Relaxed structures from a DFT study of Mg on Zn's site next to interstitial H in InGaZnO4 (P2/m); Ga and Zn ordered in rows

They can include metastable forms, forms that only their symmetry keeps from distorting, and reference structures, such as a clean host or a free molecule. Many lattices were held, and may come from another functional. Learned potentials proposed many of the starting structures, and made any amorphous part.

A supercell with the defect (24 Ga, 1 H, 24 In, 1 Mg, 96 O and 23 Zn atoms, charge +1), relaxed in r2SCAN:
169
Lattice="-6.6269 -7.6318 8.5523 -6.6422 7.5823 -8.6074 -3.3892 -9.5682 -8.6349" pbc="T T T"
O -9.973 -1.879 -15.072
O -13.338 -5.8 -12.839
O -6.698 -5.782 -12.797
O -8.39 -2.895 -12.816
O -9.998 -5.777 -12.705
O -11.623 -2.899 -12.7
O -10.006 -0.075 -12.703
O -8.316 2.779 -12.678
In -11.673 -4.84 -11.709
In -8.359 -4.828 -11.697
In -6.693 -1.956 -11.683
In -10.008 -1.991 -11.587
In -8.322 0.902 -11.583
O -11.7 -6.754 -10.694
O -6.723 -3.879 -10.673
O -8.358 -6.728 -10.556
O -8.346 -1.034 -10.634
O -10.01 -3.902 -10.545
Ga -14.922 -6.707 -8.665
Zn -11.665 -6.73 -8.72
Zn -5.179 -6.637 -8.66
Zn -6.71 -3.842 -8.693
Ga -13.348 -9.62 -8.645
Ga -8.388 -6.732 -8.618
Ga -10.019 -3.883 -8.595
Ga -11.671 -1.033 -8.586
Zn -8.334 -1.014 -8.65
Ga -5.031 -0.999 -8.594
Ga -6.671 1.856 -8.57
Mg -6.651 7.489 -8.584
O -13.369 -7.724 -8.437
O -6.777 -7.716 -8.414
O -8.398 -4.851 -8.405
O -10.049 -2 -8.43
O -6.709 3.741 -8.373
O -9.982 -7.661 -8.312
O -11.63 -4.805 -8.31
O -4.997 -4.752 -8.293
O -6.629 -1.929 -8.278
O -8.277 0.926 -8.296
O -15.114 -6.818 -6.588
O -13.377 -9.61 -6.493
O -6.734 -9.598 -6.47
O -8.386 -6.747 -6.46
O -10.036 -3.889 -6.463
O -11.682 -1.054 -6.471
O -9.962 -9.553 -6.368
O -11.621 -6.7 -6.36
O -4.924 -6.707 -6.417
O -3.396 -3.872 -6.443
O -5.042 -1.016 -6.431
O -6.691 1.84 -6.435
O -8.339 4.707 -6.431
O -13.266 -3.855 -6.347
O -6.615 -3.831 -6.327
O -8.271 -0.972 -6.342
O -9.909 1.888 -6.348
O -4.93 4.777 -6.301
Ga -14.976 -10.539 -6.198
Ga -8.347 -10.521 -6.168
Ga -10 -7.669 -6.166
Ga -11.643 -4.815 -6.162
Zn -11.67 -10.538 -6.1
Zn -5.04 -10.518 -6.058
Zn -13.337 -7.676 -6.106
Zn -6.689 -7.668 -6.063
Zn -8.331 -4.811 -6.069
Ga -5 -4.793 -6.134
Ga -6.648 -1.94 -6.137
Ga -8.297 0.915 -6.134
Zn -6.638 3.776 -6.05
Zn -9.978 -1.959 -6.048
Zn -3.345 -1.934 -6.033
Zn -4.99 0.917 -6.037
Ga -3.374 -7.653 -5.939
O -9.998 -13.354 -4.157
O -8.344 -10.519 -4.226
O -10.001 -7.674 -4.226
O -11.642 -4.817 -4.221
O -5.002 -4.831 -4.2
O -13.293 -1.95 -4.212
O -6.657 -1.942 -4.197
O -8.302 0.912 -4.196
O -11.646 -10.527 -4.121
O -13.321 -7.656 -4.129
O -6.633 -7.636 -4.093
O -8.306 -4.793 -4.091
O -9.957 -1.936 -4.077
O -3.309 -1.92 -4.056
O -11.571 0.892 -4.125
O -4.96 0.938 -4.059
In -11.666 -12.448 -3.113
In -8.347 -12.429 -3.118
In -10.002 -9.577 -3.1
In -6.681 -9.562 -3.095
In -11.65 -6.724 -3.108
In -8.336 -6.712 -3.096
In -13.295 -3.871 -3.116
In -9.98 -3.856 -3.076
In -6.663 -3.845 -3.086
In -3.342 -3.839 -3.066
In -11.632 -0.997 -3.06
In -8.307 -0.992 -3.069
In -4.991 -0.983 -3.062
In -9.949 1.864 -3.082
In -6.636 1.872 -3.061
In -5.03 -6.693 -2.996
In -1.667 -0.965 -3.019
In -3.321 1.885 -3.035
O -11.645 -14.393 -2.11
O -6.7 -11.482 -2.096
O -8.354 -8.626 -2.087
O -10.006 -5.779 -2.082
O -11.662 -2.92 -2.076
O -5.021 -2.909 -2.062
O -6.663 -0.045 -2.053
O -8.354 -14.335 -2.006
O -9.999 -11.491 -1.982
O -11.661 -8.628 -1.987
O -13.286 -5.764 -1.965
O -3.372 -5.74 -2.025
O -5.033 -8.609 -1.924
O -6.682 -5.742 -1.938
O -8.31 -2.898 -1.946
O -1.674 -2.885 -1.926
O -9.961 -0.032 -1.947
O -3.326 -0.019 -1.919
H -10.08 -15.316 -1.034
O -9.962 -15.271 -0.069
Zn -6.669 -11.449 -0.12
Zn -8.335 -8.614 -0.106
Zn -9.986 -5.762 -0.103
Zn -11.617 -2.924 -0.097
Zn -4.998 -2.88 -0.084
Zn -6.645 -0.027 -0.074
Ga -10.006 -11.473 -0.042
Ga -6.678 -5.75 -0.001
Zn -3.342 -5.737 -0.044
Ga -8.323 -2.898 -0.007
Ga -1.693 -2.891 0.015
Ga -3.34 -0.04 0.018
O -8.378 -12.436 0.167
O -10.043 -9.599 0.153
O -11.686 -6.753 0.167
O -5.064 -6.722 0.203
O -6.704 -3.871 0.213
O -8.349 -1.013 0.193
O -1.722 -1.006 0.204
O -6.639 -9.537 0.298
O -8.276 -6.68 0.302
O -9.922 -3.833 0.29
O -3.297 -3.799 0.325
O -11.56 -0.982 0.281
O -4.945 -0.951 0.317
O -8.346 -2.9 2.138
O -8.268 -8.585 2.235
O -6.693 -5.77 2.182
O -9.918 -5.717 2.237
O -4.918 -2.834 2.27
Ga -6.655 -9.55 2.448
Ga -8.311 -6.701 2.412
Ga -9.942 -3.835 2.443
Zn -8.329 -12.436 2.504
Zn -4.972 -6.694 2.495
Zn -6.632 -3.814 2.49
Ga -3.305 -3.805 2.464
O -8.324 -6.714 4.362
In -6.635 -5.742 5.307
O -6.658 -7.592 6.558
